Relaxed surfaces of Nb2P5Si2 (R3m)

Miller indices refer to the conventional cell with roughly a = 3.5 Å, c = 48.0 Å. A slab's termination, or an adsorbate's site, needn't be the most stable one. Unless it was free, the lattice is the bulk crystal's, which may come from another functional.

A (0001) slab (Nb2P5Si2, net moment 0.4 μB), relaxed in r2SCAN+D4:
9
Lattice="3.4618 0 0 -1.7309 2.998 0 0 0 27.5082" pbc="T T F"
P 0 0 7.387
Si 1.731 0.999 8.397
P 1.731 0.999 10.636
Nb 0 0 12.145
P 1.731 0.999 13.754
Nb 0 0 15.364
P 1.731 0.999 16.872
Si 1.731 0.999 19.112
P 0 0 20.121
